Relaxed structures: amorphous La44Si36Pb20 oxide

A learned potential made each cell by melting and quenching, and DFT then relaxed it at 0 K.

A cell of the glass, with its volume free (La18O63Pb8Si14), relaxed in r2SCAN+rVV10:
103
Lattice="11.7581 0 0 0 11.7581 0 0 0 11.7581" pbc="T T T"
O 6.671 11.391 0.138
O 8.91 1.011 0.205
O 0.423 6.058 0.373
La 4.929 1.204 0.467
O 9.789 4.736 0.536
Si 4.135 6.577 0.88
O 3.545 5.079 0.993
Pb 6.69 9.238 1.033
O 2.986 7.708 1.073
O 11.223 9.505 1.104
O 4.279 10.727 1.212
O 1.462 3.253 1.386
La 0.534 1.192 1.87
O 5.358 6.728 1.996
O 3.003 0.99 2.101
O 8.738 9.576 2.131
O 1.913 10.271 2.191
Pb 8.055 0.435 2.342
O 5.48 2.355 2.334
La 0.864 7.672 2.274
Si 10.299 9.938 2.389
Si 3.292 11.157 2.445
La 3.281 3.388 2.726
O 10.286 11.567 2.734
La 9.585 4.484 2.845
O 7.306 5.039 2.952
O 8.76 2.369 3.302
Si 5.961 5.871 3.261
O 11.374 6.109 3.515
O 11.016 9.151 3.636
O 11.459 3.177 3.755
O 4.832 4.809 3.795
O 0.887 0.707 4.009
O 3.696 10.977 3.996
La 6.595 2.968 4.342
O 6.158 6.775 4.591
O 1.873 7.795 4.554
O 2.161 4.099 4.718
La 1.39 10.38 4.672
Pb 5.933 9.039 4.877
La 10.385 1.256 4.982
Si 0.652 3.617 5.007
Si 10.915 6.139 5.069
O 9.321 6.152 5.088
O 5.931 1.002 5.4
Pb 3.412 1.219 5.607
O 11.547 4.817 5.805
La 9.62 9.286 5.765
O 8.299 11.491 5.751
O 8.665 3.219 5.933
La 4.053 5.818 5.95
O 11.164 11.027 5.912
O 11.457 7.404 5.957
O 0.544 2.426 6.133
Si 1.368 7.566 6.077
O 4.42 8.146 6.228
O 7.582 8.413 6.323
Si 6.93 0.282 6.463
O 5.755 4.245 6.513
La 7.626 5.966 6.699
O 2.477 11.313 6.659
O 1.976 6.316 6.878
O 1.478 8.876 7.041
O 6.085 10.869 7.24
O 7.394 1.517 7.524
Si 8.533 2.737 7.464
La 3.885 9.738 7.75
O 3.917 1.714 7.914
La 0.267 10.837 7.999
O 9.993 2.348 8.121
Pb 0.264 3.554 8.09
O 10.039 9.477 8.109
O 7.926 3.869 8.49
O 8.059 6.943 8.614
La 7.519 9.319 8.571
La 5.565 3.326 8.673
O 4.655 5.735 8.74
Pb 0.879 7.286 9.099
O 5.429 8.344 9.106
O 1.524 1.301 9.164
Si 3.209 1.165 9.277
Si 4.499 7.108 9.599
O 3.025 7.861 9.598
O 3.49 11.364 9.693
O 8.32 11.249 9.821
O 11.073 0.048 9.9
O 10.867 4.875 10.012
O 0.688 9.339 9.994
O 3.773 2.226 10.394
Si 0.496 0.965 10.469
O 6.931 1.841 10.484
La 9.413 2.99 10.542
Pb 7.825 6.503 10.704
La 10.125 9.643 10.743
Si 7.714 0.455 10.935
O 11.65 2.351 11.01
O 7.809 8.707 10.961
O 10.042 7.165 11.089
O 4.881 6.815 11.192
Pb 1.809 4.278 11.311
Si 10.757 5.746 11.391
La 2.48 9.808 11.448
O 1.369 0.184 11.578

A cell of the glass, with its volume free (La16O60Pb8Si14), relaxed in r2SCAN+rVV10:
98
Lattice="11.6443 0 0 0 11.6443 0 0 0 11.6443" pbc="T T T"
O 2.948 1.667 0.23
O 5.922 1.782 0.201
Si 4.793 6.33 0.402
O 3.257 6.785 0.372
Si 7.256 0.917 0.535
O 4.484 10.657 0.675
O 1.115 11.377 0.734
O 8.334 1.944 1.127
O 1.239 3.43 1.136
Si 9.01 6.483 1.059
La 10.414 3.176 1.317
La 6.4 3.817 1.276
O 8.517 5.005 1.545
Si 2.538 2.585 1.588
O 6.862 11.348 1.616
O 10.496 6.827 1.678
O 8.086 7.728 1.706
O 5.434 6.029 1.894
Si 5.295 10.795 2.061
O 3.792 3.325 2.243
Si 0.827 0.227 2.273
Pb 10.018 9.001 2.27
O 11.058 0.985 2.364
O 1.99 1.38 2.633
O 5.57 9.32 2.672
O 4.741 0.207 3.129
Pb 0.573 5.79 3.109
O 10.792 3.988 3.417
La 6.543 7.459 3.433
O 1.071 10.746 3.394
O 6.545 3.037 3.486
Pb 7.134 0.93 4.154
O 8.62 8.523 4.27
La 4.582 3.524 4.509
Pb 8.744 4.282 4.478
O 8.954 2.137 4.648
La 3.009 0.114 4.674
O 11.58 7.187 4.723
La 11.117 1.609 4.794
O 5.568 5.681 5.082
O 10.058 11.199 5.382
O 2.309 2.318 5.464
La 11.567 9.49 5.452
O 5.3 1.633 5.8
O 1.358 4.79 5.774
Si 8.377 8.474 5.869
O 7.498 7.063 5.991
O 1.321 11.232 6.149
O 4.463 10.833 6.35
O 10.184 3.919 6.364
O 7.407 9.67 6.376
Si 2.172 3.575 6.528
Si 6.355 5.987 6.474
Pb 3.147 6.44 6.509
O 3.674 4.258 6.695
La 11.23 6.085 6.73
O 9.703 8.391 6.79
Si 4.996 0.592 7.021
O 10.88 1.499 7.213
O 7.071 4.78 7.26
La 8.829 11.433 7.295
Si 10.015 2.828 7.544
O 0.571 8.383 7.528
O 5.417 6.77 7.563
O 8.519 2.197 7.735
La 5.53 9.222 7.842
O 1.538 3.078 7.923
O 6.292 0.252 7.959
O 3.838 1.123 8.045
La 1.384 0.711 8.1
O 1.639 6.216 8.297
Pb 6.735 3.015 8.604
O 3.139 8.403 8.618
Si 1.605 7.839 8.669
O 9.87 6.021 8.824
O 10.513 3.496 8.936
O 10.255 10.718 8.956
O 7.585 8.495 9.265
La 10.166 8.386 9.525
La 6.945 6.273 9.63
Si 9.77 4.709 9.796
O 5.18 9.955 9.907
O 8.213 4.238 10.035
O 0.976 8.21 10.121
La 4.836 0.499 10.195
Pb 1.287 4.074 10.235
O 2.499 11.334 10.172
O 0.726 1.613 10.427
O 7.619 0.096 10.819
Pb 10.058 0.026 10.942
La 3.256 8.915 11.041
O 10.746 4.661 11.098
O 5.334 5.064 11.13
O 8.778 6.774 11.124
Si 1.785 0.69 11.217
O 5.578 7.585 11.293
La 7.153 9.312 11.423
O 9.588 9.568 11.618

A cell of the glass, with its volume free (La18O63Pb8Si14), relaxed in r2SCAN+rVV10:
103
Lattice="11.6839 0 0 0 11.6839 0 0 0 11.6839" pbc="T T T"
La 3.859 0.847 0.106
O 7.566 1.699 0.246
La 1.672 3.657 0.158
O 1.36 0.424 0.338
O 5.9 11.254 0.346
Si 7.406 0.108 0.403
La 5.26 8.954 0.673
O 3.919 3.356 0.831
O 10.988 3.875 0.825
Si 2.045 6.792 0.873
O 3.694 7.085 0.868
O 1.074 8.098 1.082
O 10.771 10.636 1.622
Pb 5.248 5.076 1.694
O 8.054 11.21 1.817
Pb 8.39 3.025 1.907
O 1.727 5.573 1.915
O 9.333 6.95 1.882
O 1.381 2.772 2.308
O 6.778 7.879 2.357
Si 9.551 11.352 2.454
La 0.858 0.591 2.586
O 3.386 0.655 2.582
O 9.948 1.231 2.711
O 6.336 2.384 2.842
O 4.717 10.036 2.83
La 11.582 4.554 3.027
Si 8.073 7.047 2.95
La 10.906 8.515 2.992
Pb 3.506 2.928 3.277
O 7.602 5.551 3.364
Si 3.601 10.994 3.512
O 2.105 10.317 3.654
O 9.554 10.584 3.879
O 0.006 6.567 4.087
Pb 3.837 7.2 4.194
O 8.697 7.962 4.171
La 6.835 9.798 4.163
Si 6.72 1.929 4.352
O 7.107 0.397 4.662
O 8.08 2.772 4.768
O 1.685 3.904 4.77
O 0.551 1.383 5.027
O 10.776 3.492 5.14
O 3.947 11.398 5.067
La 9.731 1.062 5.311
O 4.606 5.425 5.327
O 11.642 8.741 5.35
O 5.55 2.458 5.394
La 6.783 4.759 5.393
Si 0.601 2.935 5.509
Si 0.454 7.173 5.534
O 2.077 7.212 5.731
O 4.624 8.648 5.678
La 2.351 9.764 6.115
O 7.326 9.644 6.304
O 7.417 6.787 6.597
Pb 5.134 0.656 6.749
La 9.304 8.412 6.698
La 2.995 4.654 6.791
O 11.391 6.47 6.782
O 9.969 10.837 6.948
O 0.877 3.267 7.092
O 10.139 1.846 7.527
Pb 10.155 4.112 7.523
O 0.935 11.109 7.458
O 3.351 1.912 7.556
O 7.606 4.44 7.742
La 5.795 8.671 7.674
Si 11.213 10.488 7.974
Si 7.533 6.045 8.066
O 11.195 8.905 8.208
O 3.694 10.009 8.177
O 2.559 6.098 8.417
Pb 8.603 0.269 8.559
La 0.708 1.559 8.659
O 4.38 3.949 8.839
O 6.169 6.477 8.823
O 8.849 6.65 8.783
O 8.214 9.602 8.854
Si 3.885 2.41 9.022
La 0.49 6.898 9.124
O 10.905 11.335 9.371
O 5.02 1.489 9.712
O 1.8 8.827 9.709
Si 3.309 9.436 9.666
O 2.582 2.299 10.03
O 11.428 3.351 9.982
O 4.506 8.347 9.955
Pb 6.84 3.325 10.105
La 4.186 6.009 10.094
Si 8.489 9.5 10.456
O 10.761 5.814 10.716
O 8.886 4.089 10.936
O 9.889 8.838 10.93
O 8.369 11.094 10.945
Si 10.494 4.229 10.993
O 3.374 10.405 10.974
O 1.89 6.02 11.094
La 8.556 6.585 11.249
O 7.288 8.643 11.156
La 0.412 10.08 11.283
O 6.285 5.263 11.486

A cell of the glass, with its volume free (La16O59Pb7Si14), relaxed in r2SCAN+rVV10:
96
Lattice="11.3803 0 0 0 11.3803 0 0 0 11.3803" pbc="T T T"
O 4.074 11.034 0.342
O 6.453 7.138 0.427
Si 8.749 2.325 0.564
Si 10.982 8.334 0.634
O 9.669 3.697 0.697
O 10.112 9.686 0.907
O 4.045 8.292 0.971
O 9.462 0.98 1.17
O 10.157 7.056 1.236
O 1.106 8.657 1.153
Pb 5.299 3.93 1.505
Si 5.307 7.409 1.544
O 7.493 2.598 1.561
O 3.252 2.983 1.906
O 0.994 4.502 1.894
La 0.215 0.049 1.959
La 2.292 6.656 2.014
O 4.601 6.049 2.1
Pb 8.302 8.388 2.227
O 7.876 5.556 2.56
La 4.462 10.272 2.634
Si 1.922 3.412 2.76
O 5.863 8.31 2.813
O 0.99 2.128 3.05
La 10.213 4.93 3.142
O 2.333 11.078 3.34
O 0.416 6.702 3.523
O 6.032 0.495 3.643
La 8.276 1.41 3.556
O 10.283 0.472 3.743
O 5.801 4.051 3.687
O 0.428 9.432 3.749
Si 7.179 4.918 3.928
O 2.952 8.606 3.892
O 2.425 4.274 4.061
O 9.555 8.098 4.072
Si 11.157 8.018 4.264
Si 1.954 9.811 4.303
O 8.285 3.74 4.377
O 6.942 6.068 5.037
O 11.095 3.495 5.132
Si 5.966 0.089 5.238
La 0.321 1.335 5.319
O 4.866 10.278 5.309
O 9.939 5.746 5.432
Pb 5.069 7.619 5.419
O 7.538 11.056 5.52
La 4.374 3.63 5.634
La 1.087 5.481 5.772
O 0.331 7.831 5.766
O 1.795 10.375 5.844
O 5.563 1.324 6.243
O 9.431 1.217 6.343
La 8.637 7.511 6.305
Pb 9.348 3.919 6.523
O 3.354 5.426 6.508
O 2.404 2.328 6.561
O 9.629 9.875 6.666
Si 8.697 11.189 6.744
O 6.522 8.404 6.948
Pb 3.672 11.163 7.281
O 6.026 4.052 7.4
La 0.425 9.233 7.621
O 1.011 4.317 7.867
Si 1.829 2.906 7.983
O 10.34 7.408 8.034
O 7.704 6.122 8.229
O 7.914 11.306 8.187
O 0.767 1.763 8.516
Si 6.454 5.144 8.541
O 2.211 7.885 8.487
La 6.831 2.046 8.586
La 2.972 5.73 8.855
O 3.028 3.192 9.038
O 5.245 6.161 9
O 1.918 10.805 9.082
La 6.459 8.223 9.182
O 10.758 11.024 9.21
Si 0.729 0.458 9.519
O 4.575 9.705 9.464
Si 10.037 7.281 9.587
O 5.171 0.906 9.704
O 6.859 4.208 9.838
O 10.114 5.752 10.124
O 8.676 8.027 10.103
O 8.374 1.871 10.419
O 11.223 8.181 10.367
La 2.524 8.851 10.525
Si 5.155 10.853 10.492
La 8.87 10.854 10.522
Pb 0.425 4.382 10.912
O 6.612 10.319 10.956
O 0.962 0.895 11.072
Pb 3.21 1.855 11.079
O 2.087 6.217 11.064
La 8.14 5.517 11.374

A cell of the glass, with its volume free (La18O63Pb8Si14), relaxed in r2SCAN+rVV10:
103
Lattice="11.7377 0 0 0 11.7377 0 0 0 11.7377" pbc="T T T"
La 3.204 1.05 0.009
O 1.722 5.408 0.024
Pb 5.201 8.145 0.133
O 11.264 11.152 0.172
O 1.517 2.814 0.261
La 8.028 5.834 0.748
Si 10.381 0.626 0.801
La 7.139 1.412 0.77
La 0.133 6.882 0.842
O 10.362 4.93 0.872
O 3.684 4.043 1.005
Si 2.031 4.14 1.021
O 6.185 4.12 1.214
O 9.015 11.684 1.441
O 8.106 8.443 1.7
Pb 1.807 10.193 1.68
O 5.001 0.895 1.926
O 4.816 6.349 1.95
O 6.46 10.499 1.939
O 2.096 0.54 2.02
Si 4.869 4.728 1.993
O 10.972 1.381 2.124
O 1.293 4.239 2.451
O 3.98 10.088 2.537
Si 5.145 11.198 2.711
Si 7.359 9.405 2.793
O 8.365 5.478 2.957
O 7.621 1.931 3.113
O 0.067 6.91 3.247
La 10.505 4.702 3.257
Pb 10.386 8.95 3.445
La 1.094 1.868 3.509
O 4.556 4.171 3.481
La 9.335 0.72 3.84
La 4.032 7.922 3.795
O 6.412 8.517 3.783
O 8.363 10.209 3.771
La 5.66 2.247 4.216
O 5.632 11.541 4.235
O 10.644 2.854 4.571
O 2.237 6.721 4.798
Si 0.63 6.918 4.825
O 9.408 7.634 4.789
La 7.392 6.419 4.874
O 2.736 0.713 5.018
O 11.666 0.105 5.139
O 5.177 6.753 5.446
O 0.313 8.442 5.419
O 3.895 9.531 5.417
O 6.462 4.081 5.632
O 11.574 5.692 5.566
O 1.744 3.048 5.662
Pb 3.742 5.086 5.801
La 6.194 9.906 5.99
Si 2.787 1.891 6.121
La 1.972 10.383 6.096
O 9.406 10.941 6.147
O 4.311 2.393 6.323
Si 10.815 11.684 6.542
La 11.364 3.575 6.716
O 7.587 8.084 6.82
La 9.858 8.694 6.841
O 10.454 1.377 7.23
Si 6.546 3.965 7.23
O 2.227 1.252 7.541
O 11.621 10.663 7.534
O 7.863 4.938 7.576
O 6.883 2.472 7.789
O 5.079 8.97 7.828
O 5.399 4.724 8.124
O 6.976 11.093 8.181
O 2.63 9.886 8.445
Pb 5.006 1.221 8.472
La 6.348 7.143 8.564
O 0.903 3.312 8.738
Pb 8.676 1.281 8.818
O 9.871 3.754 8.772
Si 1.914 2.076 8.968
Si 8.634 4.742 9.031
Si 4.051 9.38 9.012
O 10.608 8.423 9.093
O 8.948 6.362 9.226
O 3.346 2.621 9.541
Pb 1.907 6.611 9.666
Si 6.596 10.511 9.659
O 4.919 10.557 9.847
Si 10.256 7.098 9.931
O 3.996 8.01 9.911
O 1.322 0.961 9.963
O 11.392 5.944 10.001
O 7.025 8.974 10.015
La 0.728 10.351 9.952
O 7.765 4.233 10.288
La 5.228 4.119 10.534
O 5.573 1.921 10.824
La 11.279 3.53 10.835
O 7.322 11.454 10.762
O 6.122 6.363 10.922
O 1.101 8.158 10.967
O 9.855 1.717 11.428
O 9.803 7.427 11.465
O 2.555 10.626 11.45
Pb 8.919 9.753 11.605

A cell of the glass, with its volume free (La16O60Pb8Si14), relaxed in r2SCAN+rVV10:
98
Lattice="11.5345 0 0 0 11.5345 0 0 0 11.5345" pbc="T T T"
La 11.302 0.67 0.038
Pb 0.046 6.209 0.021
O 6.368 9.094 0.434
O 1.747 10.489 0.414
O 9.257 7.733 0.457
O 8.776 1.98 0.725
La 6.376 3.24 0.832
O 4.306 2.184 0.873
La 2.299 3.369 1.043
O 7.232 5.839 1.012
O 8.752 10.873 1.07
O 4.276 5.169 1.366
Si 8.248 0.748 1.727
O 6.632 0.941 1.733
La 10.108 3.645 1.731
O 0.529 8.5 1.653
O 5.034 7.581 1.923
Si 1.269 9.934 1.879
Si 6.168 8.794 1.999
O 0.273 2.187 2.099
O 11.472 10.921 2.145
La 9.872 9.083 2.317
Si 4.293 6.283 2.533
O 7.509 8.291 2.788
Pb 4.672 0.363 2.866
O 9.881 5.715 2.942
O 5.531 9.872 3.035
O 7.379 3.742 3.1
O 2.829 6.737 3.079
O 2.289 10.086 3.128
O 8.918 0.987 3.208
Pb 4.82 3.423 3.702
La 7.542 6.043 3.658
O 2.615 4.191 3.827
O 5.139 5.75 3.829
La 11.277 0.827 4.046
O 0.659 5.9 4.201
Si 2.257 5.701 4.253
Si 10.635 6.141 4.292
O 10.167 7.693 4.516
O 10.26 10.2 4.569
O 5.977 0.746 4.785
O 10.343 2.918 4.87
Pb 7.097 10.256 4.878
La 7.796 2.336 5.133
La 2.997 9.087 5.164
Si 10.731 8.964 5.485
O 10.031 5.394 5.599
O 2.85 6.315 5.629
O 0.785 8.725 5.62
O 5.611 3.519 5.687
O 7.166 6.418 5.93
Si 10.418 3.868 6.205
O 5.309 8.987 6.187
O 0.418 0.454 6.308
O 3.007 11.165 6.265
O 8.46 0.261 6.547
La 5.032 5.703 6.541
La 4.595 1.752 7.043
O 10.048 8.888 6.951
O 9.095 3.459 7.059
O 0.2 4.017 7.103
Si 1.782 0.2 7.179
Pb 0.807 6.728 7.307
O 6.027 11.163 7.507
Pb 8.489 7.053 7.622
Si 5.813 9.519 7.636
O 6.931 2.008 7.698
Si 7.413 0.475 7.784
O 2.324 1.619 7.773
O 2.548 8.157 7.834
O 4.221 4.025 7.993
La 10.39 11.207 8.018
O 7.24 8.957 8.158
O 1.265 10.797 8.423
O 4.858 6.855 8.603
O 4.65 9.442 8.77
Si 3.782 8.042 8.86
O 8.134 0.089 9.171
Pb 8.719 2.942 9.23
La 1.102 3.132 9.151
O 10.676 1.722 9.344
O 4.639 2.036 9.501
O 0.243 7.006 9.519
Si 4.391 3.659 9.575
La 1.149 9.104 10.082
O 7.6 6.967 10.209
O 10.536 10.22 10.214
O 3.021 4.117 10.337
O 5.671 4.346 10.341
O 3.292 7.916 10.4
La 8.183 9.53 10.527
Pb 3.75 0.506 10.917
O 1.785 1.6 10.956
La 5.321 6.639 11.027
O 9.453 5.183 11.324
O 0.291 3.894 11.446
Si 8.397 6.406 11.53
